Relaxed structures from a DFT study of the aqueous oxidation of the Si-H bond of Si(AsH2)(SiH3)(OH)-H (a cluster model of silicon with arsenic) by peracetic acid; 3 further explicit waters

They can include metastable forms and fragments. Learned potentials proposed many of the starting structures.

The reactants' complex (1 As, 2 C, 17 H, 7 O and 2 Si atoms, singlet), relaxed in B3LYP-D4 in a continuum of water:
29
pbc="F F F"
O 1.198 -0.153 -1.357
Si 1.937 1.196 -0.71
Si 1.218 3.038 -1.967
As 1.37 1.412 1.597
H 3.415 1.027 -0.773
O -1.394 -0.217 -1.74
O -1.786 0.576 -0.617
C -1.992 -0.146 0.505
C -2.457 0.728 1.626
O -1.814 -1.347 0.57
O 0.534 -1.982 2.223
O 1.58 -2.528 -0.316
O -0.903 -3.332 -1.242
H 1.398 -1.058 -0.951
H -0.253 3.193 -1.82
H 1.878 4.264 -1.446
H 1.539 2.903 -3.414
H 0.221 2.38 1.354
H 2.397 2.517 1.815
H -0.387 -0.2 -1.656
H -1.792 0.566 2.487
H -2.465 1.788 1.348
H -3.471 0.406 1.909
H 0.838 -1.066 2.361
H -0.361 -1.872 1.85
H 0.776 -2.953 -0.697
H 1.332 -2.388 0.628
H -1.247 -4.145 -0.842
H -1.31 -2.605 -0.724

The products' complex (1 As, 2 C, 17 H, 7 O and 2 Si atoms, singlet), relaxed in B3LYP-D4 in a continuum of water:
29
pbc="F F F"
O 0.82 1.367 -0.506
Si -0.083 0.732 -1.753
Si -0.802 2.564 -3.026
As -1.826 -0.565 -0.768
H 0.003 2.551 0.625
O 0.809 -0.243 -2.735
O 0.929 -0.248 1.659
C -0.042 -0.384 2.416
C -0.378 -1.688 3.071
O -0.875 0.593 2.678
O -0.502 2.845 1.416
O 2.207 -2.462 0.62
O 1.167 -2.746 -1.88
H 0.956 0.788 0.287
H 0.337 3.339 -3.592
H -1.654 2.095 -4.151
H -1.612 3.477 -2.176
H -2.561 0.671 -0.26
H -2.625 -0.614 -2.068
H 0.957 -1.187 -2.442
H 0.525 -2.296 3.198
H -0.888 -1.532 4.03
H -1.067 -2.224 2.396
H -0.659 1.46 2.187
H 0.081 3.466 1.879
H 3.154 -2.26 0.585
H 1.791 -1.67 1.036
H 1.54 -2.668 -0.964
H 0.299 -3.162 -1.762

An intermediate (1 As, 2 C, 17 H, 7 O and 2 Si atoms, singlet), relaxed in B3LYP-D4 in a continuum of water:
29
pbc="F F F"
O 1.975 1.531 0.078
Si 0.369 0.94 0.654
Si 0.789 1.371 2.927
As -0.847 2.562 -0.668
H 0.72 -0.407 0.128
O -1.397 0.291 0.965
O -1.332 -0.946 1.714
C -1.62 -2.034 0.994
C -1.554 -3.277 1.832
O -1.91 -2.016 -0.192
O -1.502 -0.438 -2.371
O 0.857 -0.902 -3.098
O 2.416 0.898 -2.411
H 2.14 2.476 0.22
H 1.428 2.71 3.091
H 1.745 0.389 3.523
H -0.427 1.362 3.789
H 0.066 3.729 -0.316
H -1.899 2.936 0.366
H 1.531 -0.119 -2.797
H -0.834 -3.969 1.369
H -2.544 -3.758 1.817
H -1.258 -3.064 2.866
H -1.59 0.516 -2.197
H -1.666 -0.885 -1.504
H 0.859 -0.948 -4.07
H -0.127 -0.692 -2.788
H 2.282 1.157 -1.44
H 3.331 0.583 -2.481
